Relaxed structures from a DFT study of interstitial O in amorphous In-Ga-Zn oxide (In:Ga:Zn = 3:1:2)

They can include metastable forms and reference structures, such as a clean host or a free molecule. Learned potentials proposed many of the starting structures, and made any amorphous part.

A periodic cell (Ga12In36O97Zn24, charge -2), relaxed in r2SCAN:
169
Lattice="12.8884 0 0 0 12.8884 0 0 0 12.8884" pbc="T T T"
In 10.508 2.051 0.01
In 1.336 5.602 0.048
In 9.19 5.176 0.099
O 3.374 5.795 0.077
In 0.485 12.282 0.062
Zn 3.512 1.256 0.167
O 9.062 0.333 0.315
O 9.79 10.38 0.279
O 10.637 7.029 0.469
O 12.818 9.905 0.487
O 4.362 2.953 0.569
In 6.499 3.043 0.564
O 8.604 2.833 0.717
O 4.802 10.432 1.149
O 1.959 1.029 1.215
O 0.489 7.205 1.29
Ga 5.659 12.232 1.446
In 0.344 2.409 1.543
O 0.349 4.537 1.546
O 5.096 7.441 1.519
O 8.003 7.598 1.474
In 6.448 9.146 1.504
Zn 11.271 10.708 1.454
Zn 6.546 6.065 1.583
O 7.354 11.361 1.635
In 1.508 9.022 1.717
O 6.532 1.098 1.943
Ga 8.402 1.341 1.926
O 12.411 12.365 1.899
O 11.166 2.198 2.136
O 9.763 5.184 2.102
In 11.72 6.08 2.14
O 2.234 10.934 2.184
O 6.12 4.259 2.31
Zn 4.226 3.734 2.452
Zn 2.925 1.011 2.943
O 3.134 5.21 2.998
O 4.603 12.441 2.984
O 9.244 0.237 3.161
Zn 11.146 0.409 3.232
O 10.529 10.784 3.198
In 8.902 6.916 3.316
O 2.896 8.39 3.345
In 4.015 10.362 3.259
O 1.227 2.544 3.429
O 8.268 2.649 3.417
In 8.489 11.075 3.446
O 0.175 9.617 3.527
O 6.048 9.692 3.47
In 0.777 11.672 3.548
In 10.176 3.621 3.611
O 6.682 6.633 3.627
In 4.394 6.75 3.584
In 1.258 4.647 3.747
O 10.957 7.392 3.672
O 4.195 2.27 3.802
O 11.965 4.762 3.908
In 5.78 0.856 4.061
O 8.738 9.003 4.228
In 6.995 4.146 4.296
O 2.24 0.051 4.452
O 8.858 5.138 4.554
In 10.995 9.386 4.639
O 12.438 0.192 4.702
O 7.404 12.282 4.809
Zn 8.541 1.216 4.856
O 1.006 6.462 4.888
In 6.776 8.438 4.944
In 1.341 8.606 4.922
O 5.17 4.703 5.125
Zn 11.854 6.289 5.208
O 10.164 2.161 5.271
O 3.826 10.372 5.341
In 0.981 1.809 5.354
O 6.715 2.051 5.535
Zn 3.853 3.34 5.541
O 4.853 7.475 5.537
O 2.003 3.924 5.695
O 12.253 8.461 6.087
O 1.158 10.686 6.071
O 10.729 10.952 6.166
In 2.971 12.014 6.236
Zn 8.931 5.724 6.431
Ga 6.692 11.608 6.42
O 5.202 12.741 6.356
O 7.529 7.162 6.459
In 2.103 5.938 6.645
Zn 4.091 8.928 6.562
O 6.679 9.809 6.569
In 12.493 12.084 6.645
O 12.546 2.889 6.716
O 10.742 6.035 6.716
In 5.76 5.873 6.809
O 2.214 8.107 6.804
Ga 10.829 2.247 6.948
O 7.42 4.516 6.885
O 1.454 0.572 6.975
Ga 5.702 1.549 7.034
O 4.005 2.183 7.156
Zn 9.645 11.895 7.376
Zn 11.068 7.731 7.499
O 11.103 0.544 7.683
O 3.866 5.558 7.655
O 7.8 12.284 7.733
In 0.853 9.377 7.815
O 9.684 3.058 8.128
O 0.706 5.484 8.13
In 7.395 8.45 8.104
Ga 0.429 3.677 8.175
Ga 7.904 3.511 8.293
O 4.565 9.042 8.426
O 3.183 11.885 8.383
In 2.729 1.155 8.632
O 6.575 2.21 8.556
O 9.481 8.189 8.555
O 12.747 11.121 8.577
O 6.27 6.694 8.868
O 12.336 8.339 8.975
O 2.031 3.18 9.088
Zn 3.187 4.776 9.321
Zn 4.451 7.312 9.31
Ga 3.715 10.396 9.313
O 9.954 11.582 9.376
Zn 7.984 11.442 9.536
O 12.216 3.138 9.58
Zn 12.761 6.45 9.569
O 2.003 9.677 9.707
O 7.324 9.685 9.674
In 11.434 0.318 9.797
O 0.879 0.699 9.83
O 10.936 5.827 9.802
O 8.115 4.338 9.927
In 11.318 10.116 9.859
O 4.325 1.143 10.127
Ga 5.572 2.5 10.132
In 10.281 3.83 10.068
O 2.927 6.556 10.093
Ga 9.841 7.227 10.068
Zn 1.17 11.604 10.152
O 4.908 4.221 10.424
O 10.046 1.609 10.777
In 6.714 5.778 10.75
In 0.779 2.463 10.915
Zn 2.07 8.091 10.864
O 4.673 10.713 10.854
Zn 5.401 12.576 11.036
O 10.634 8.62 11.13
Zn 6.102 9.338 11.063
O 12.169 11.709 11.159
O 7.419 12.198 11.267
Zn 8.267 1.092 11.419
O 8.569 6.813 11.352
O 0.525 6.887 11.389
O 5.395 7.518 11.417
O 6.649 2.103 11.547
O 2.134 11.831 11.867
O 1.85 3.731 12.048
Zn 3.784 4.168 12.045
O 10.666 4.033 12.132
In 12.187 8.126 12.525
O 7.334 9.66 12.531
O 12.578 1.53 12.553
Zn 3.523 10.749 12.608
In 9.069 8.442 12.728
O 2.792 8.698 12.685
O 7.041 5.083 12.757
Ga 4.157 7.413 12.799
O 4.795 12.813 12.835
Ga 8.309 11.446 12.859

A periodic cell (Ga12In36O97Zn24, charge -2), relaxed in HSE06:
169
Lattice="12.8884 0 0 0 12.8884 0 0 0 12.8884" pbc="T T T"
In 10.51 2.06 0.025
In 1.326 5.596 0.035
In 0.472 12.319 0.044
In 9.211 5.209 0.084
O 3.353 5.797 0.104
Zn 3.52 1.266 0.196
O 9.777 10.373 0.269
O 9.065 0.322 0.358
In 6.514 3.056 0.534
O 10.62 7.033 0.456
O 12.795 9.873 0.487
O 4.38 2.963 0.557
O 8.604 2.814 0.732
O 4.795 10.452 1.148
O 1.966 1.065 1.251
O 0.477 7.198 1.279
Zn 11.262 10.713 1.437
O 0.365 4.533 1.542
Zn 6.547 6.085 1.532
O 5.086 7.441 1.5
O 7.996 7.616 1.459
In 6.428 9.153 1.492
Ga 5.652 12.225 1.452
In 0.34 2.417 1.58
In 1.477 9.026 1.715
O 7.344 11.34 1.661
O 12.409 12.369 1.877
O 6.544 1.094 1.954
Ga 8.403 1.36 1.952
O 11.161 2.199 2.15
O 9.777 5.189 2.082
In 11.726 6.078 2.132
O 6.118 4.275 2.248
O 2.22 10.931 2.17
Zn 4.239 3.748 2.452
Zn 2.941 0.992 2.974
O 4.611 12.444 2.996
O 3.165 5.22 3.052
O 9.207 0.289 3.244
Zn 11.128 0.401 3.245
O 10.513 10.826 3.187
In 8.92 6.948 3.277
O 2.839 8.411 3.333
In 3.983 10.379 3.257
O 8.251 2.715 3.438
O 5.922 9.543 3.448
O 1.2 2.565 3.47
In 4.355 6.845 3.522
O 0.171 9.656 3.54
In 8.49 11.111 3.461
In 0.774 11.693 3.518
In 10.185 3.65 3.618
O 6.704 6.585 3.601
O 10.953 7.428 3.62
O 4.211 2.265 3.788
In 1.276 4.659 3.773
O 11.975 4.793 3.889
In 5.817 0.878 4.02
In 7.016 4.297 4.187
O 8.71 9.024 4.189
O 2.23 0.026 4.464
O 8.898 5.191 4.532
In 10.994 9.413 4.604
O 12.444 0.18 4.704
O 7.294 12.193 4.778
Zn 8.524 1.321 4.898
O 1.022 6.47 4.89
In 6.777 8.406 4.929
In 1.307 8.62 4.937
O 5.251 4.615 5.176
Zn 11.851 6.333 5.187
O 10.185 2.211 5.286
O 3.78 10.371 5.329
In 0.972 1.794 5.365
Zn 3.878 3.307 5.545
O 4.845 7.432 5.495
O 6.725 1.911 5.588
O 2.038 3.944 5.705
O 12.217 8.445 6.024
O 1.151 10.667 6.122
O 10.747 10.952 6.147
In 2.961 11.996 6.267
Zn 8.95 5.723 6.43
O 7.517 7.146 6.441
Ga 6.671 11.558 6.425
Zn 4.095 8.906 6.519
O 5.165 12.639 6.538
In 2.119 5.945 6.637
O 6.653 9.755 6.555
In 12.499 12.067 6.647
O 12.569 2.88 6.735
O 10.761 6.043 6.709
In 5.787 5.836 6.799
O 2.195 8.109 6.796
O 7.468 4.52 6.918
O 1.464 0.569 6.971
Ga 10.849 2.249 6.964
Ga 5.703 1.465 7.078
O 4.02 2.146 7.158
Zn 9.669 11.869 7.384
Zn 11.061 7.753 7.476
O 11.123 0.538 7.686
O 3.884 5.622 7.669
O 7.82 12.213 7.713
In 0.888 9.386 7.851
O 0.748 5.49 8.138
In 7.39 8.43 8.088
O 9.697 3.023 8.16
Ga 0.451 3.69 8.179
Ga 7.917 3.494 8.308
O 4.52 9.042 8.4
O 3.071 11.865 8.443
O 9.462 8.169 8.533
In 2.732 1.164 8.631
O 6.586 2.2 8.566
O 12.754 11.124 8.59
O 6.276 6.691 8.861
O 12.333 8.352 8.946
O 2.043 3.173 9.077
Zn 4.425 7.281 9.221
Zn 3.198 4.771 9.318
Ga 3.701 10.382 9.321
O 9.977 11.562 9.38
Zn 8.003 11.41 9.539
O 12.233 3.203 9.593
Zn 12.746 6.452 9.553
O 7.301 9.668 9.648
O 1.997 9.654 9.73
In 11.43 0.305 9.797
O 0.855 0.735 9.835
O 10.927 5.84 9.813
O 8.129 4.341 9.932
In 11.358 10.128 9.881
O 4.347 1.128 10.099
Ga 5.582 2.491 10.134
In 10.286 3.842 10.07
O 2.965 6.54 10.138
Ga 9.842 7.247 10.055
Zn 1.204 11.644 10.129
O 4.916 4.207 10.427
In 6.729 5.789 10.735
O 10.075 1.591 10.805
In 0.759 2.484 10.919
Zn 2.074 8.069 10.875
O 4.665 10.701 10.852
Zn 5.399 12.563 11.047
O 10.646 8.631 11.118
Zn 6.102 9.318 11.055
O 12.177 11.725 11.165
O 8.572 6.841 11.337
O 7.439 12.188 11.271
Zn 8.283 1.077 11.445
O 0.514 6.885 11.388
O 5.421 7.499 11.442
O 6.668 2.103 11.544
O 2.122 11.85 11.88
O 1.849 3.759 12.004
Zn 3.784 4.185 12.048
O 10.642 4.026 12.129
In 12.175 8.106 12.522
O 7.323 9.666 12.537
O 12.586 1.562 12.579
Zn 3.504 10.734 12.604
O 7.083 5.085 12.73
In 9.057 8.453 12.713
O 2.793 8.692 12.693
Ga 4.148 7.4 12.777
O 4.812 12.836 12.845
Ga 8.3 11.444 12.876

A periodic cell (Ga12In36O96Zn24), relaxed in r2SCAN:
168
Lattice="12.8884 0 0 0 12.8884 0 0 0 12.8884" pbc="T T T"
In 10.511 2.046 0.022
In 9.149 5.132 0.062
O 3.347 5.785 0.085
Zn 3.464 1.233 0.216
In 0.499 12.325 0.18
O 9.074 0.328 0.349
O 9.782 10.342 0.28
O 10.581 6.949 0.377
O 4.328 2.933 0.585
In 6.461 3.023 0.554
O 12.75 9.851 0.555
O 8.581 2.827 0.698
O 4.776 10.449 1.132
O 0.474 7.158 1.207
O 1.919 1.006 1.283
O 7.96 7.572 1.421
Ga 5.648 12.251 1.442
O 0.351 4.521 1.528
Zn 6.531 6.032 1.536
O 5.105 7.419 1.525
In 6.431 9.149 1.478
Zn 11.209 10.72 1.495
In 0.324 2.413 1.597
O 7.33 11.358 1.618
In 1.497 8.944 1.669
Ga 8.399 1.381 1.94
O 6.529 1.112 1.963
In 11.705 5.99 2.009
O 12.348 12.355 1.97
O 9.741 5.131 2.076
O 11.145 2.204 2.18
O 6.098 4.253 2.307
O 2.096 10.865 2.251
Zn 4.213 3.701 2.467
Zn 2.886 0.945 3
O 3.113 5.175 3.025
O 4.574 12.442 2.986
O 9.193 0.278 3.197
In 8.925 6.91 3.206
O 2.92 8.352 3.224
In 3.975 10.37 3.183
Zn 11.101 0.441 3.316
O 10.519 10.84 3.298
O 8.261 2.732 3.447
O 10.979 7.46 3.355
O 5.974 9.68 3.437
In 8.452 11.117 3.413
O 1.157 2.555 3.503
In 4.387 6.712 3.54
In 10.193 3.634 3.639
O 6.731 6.561 3.634
In 0.64 11.591 3.615
O 4.13 2.244 3.822
In 1.248 4.68 3.802
O 11.972 4.823 3.933
O 0.1 9.534 3.864
In 5.768 0.897 4.034
O 8.668 9.015 4.127
In 7.058 4.288 4.293
O 2.152 12.855 4.478
O 9.015 5.251 4.61
In 10.865 9.231 4.551
O 12.349 0.079 4.829
O 7.338 12.258 4.788
Zn 8.49 1.274 4.874
O 0.98 6.625 4.928
In 6.73 8.429 4.87
Zn 11.887 6.433 5.01
In 1.706 8.751 4.958
O 5.194 4.663 5.142
O 10.193 2.107 5.233
O 3.519 10.215 5.257
In 0.928 1.748 5.378
Zn 3.809 3.361 5.531
O 4.779 7.455 5.485
O 6.706 2.01 5.559
O 1.978 3.999 5.724
O 10.632 7.376 6.052
Zn 8.98 6.171 6.338
O 1.105 10.599 6.264
In 2.967 11.988 6.252
Ga 6.663 11.594 6.398
O 5.146 12.693 6.395
O 7.395 7.273 6.452
O 6.378 9.802 6.511
O 10.859 10.397 6.499
Zn 4.258 8.979 6.576
O 12.52 2.827 6.726
In 2.057 5.972 6.689
O 7.559 4.678 6.822
In 5.74 5.853 6.801
In 12.55 12.033 6.78
Ga 10.809 2.156 6.931
O 2.204 8.115 6.916
O 1.449 0.535 7.002
Ga 5.647 1.542 7.022
O 3.949 2.165 7.122
Zn 9.724 11.701 7.444
Zn 10.781 8.62 7.504
O 11.061 0.43 7.659
O 3.844 5.58 7.674
O 7.879 12.119 7.673
O 0.549 5.483 8.046
O 9.685 3.021 8.084
In 7.167 8.494 8.127
In 1.054 9.452 8.053
Ga 7.922 3.57 8.191
Ga 0.393 3.665 8.172
O 3.133 11.82 8.397
O 6.567 2.28 8.478
O 9.235 8.035 8.49
O 4.56 9.009 8.475
In 2.725 1.163 8.638
O 12.263 8.454 8.815
O 12.813 11.18 8.754
O 6.202 6.667 8.855
O 1.996 3.187 9.068
Zn 3.191 4.724 9.322
Zn 4.365 7.236 9.279
Zn 12.638 6.534 9.448
Ga 3.768 10.402 9.367
O 9.991 11.548 9.441
O 12.175 3.071 9.562
O 10.854 5.792 9.615
Zn 8.009 11.451 9.565
O 7.24 9.745 9.666
In 11.449 0.344 9.819
O 0.885 0.727 9.851
O 8.093 4.317 9.877
O 2.074 9.681 9.886
O 4.376 1.128 10.039
In 10.245 3.796 10.048
Ga 9.762 7.172 9.991
Ga 5.605 2.509 10.086
O 2.859 6.494 10.099
In 11.411 10.197 10.076
Zn 1.222 11.692 10.265
O 4.899 4.208 10.419
In 6.684 5.75 10.72
O 10.04 1.601 10.784
In 0.744 2.484 10.93
Zn 2.068 8.018 10.932
O 4.697 10.75 10.896
O 10.606 8.57 11.055
Zn 6.08 9.318 11.086
Zn 5.434 12.624 11.054
O 8.528 6.785 11.314
O 0.438 6.895 11.302
O 12.171 11.795 11.29
O 7.444 12.208 11.28
Zn 8.27 1.105 11.447
O 5.368 7.507 11.416
O 6.631 2.081 11.532
O 1.863 3.727 12.023
O 2.146 11.893 11.963
O 10.659 4.022 12.107
Zn 3.797 4.16 12.058
In 12.131 8.094 12.521
O 7.331 9.661 12.522
O 12.581 1.555 12.599
Zn 3.523 10.733 12.58
O 7.008 5.046 12.722
In 9.036 8.408 12.675
O 2.791 8.684 12.712
Ga 4.156 7.387 12.813
O 4.805 12.86 12.842
In 1.309 5.579 12.855
Ga 8.317 11.446 12.858
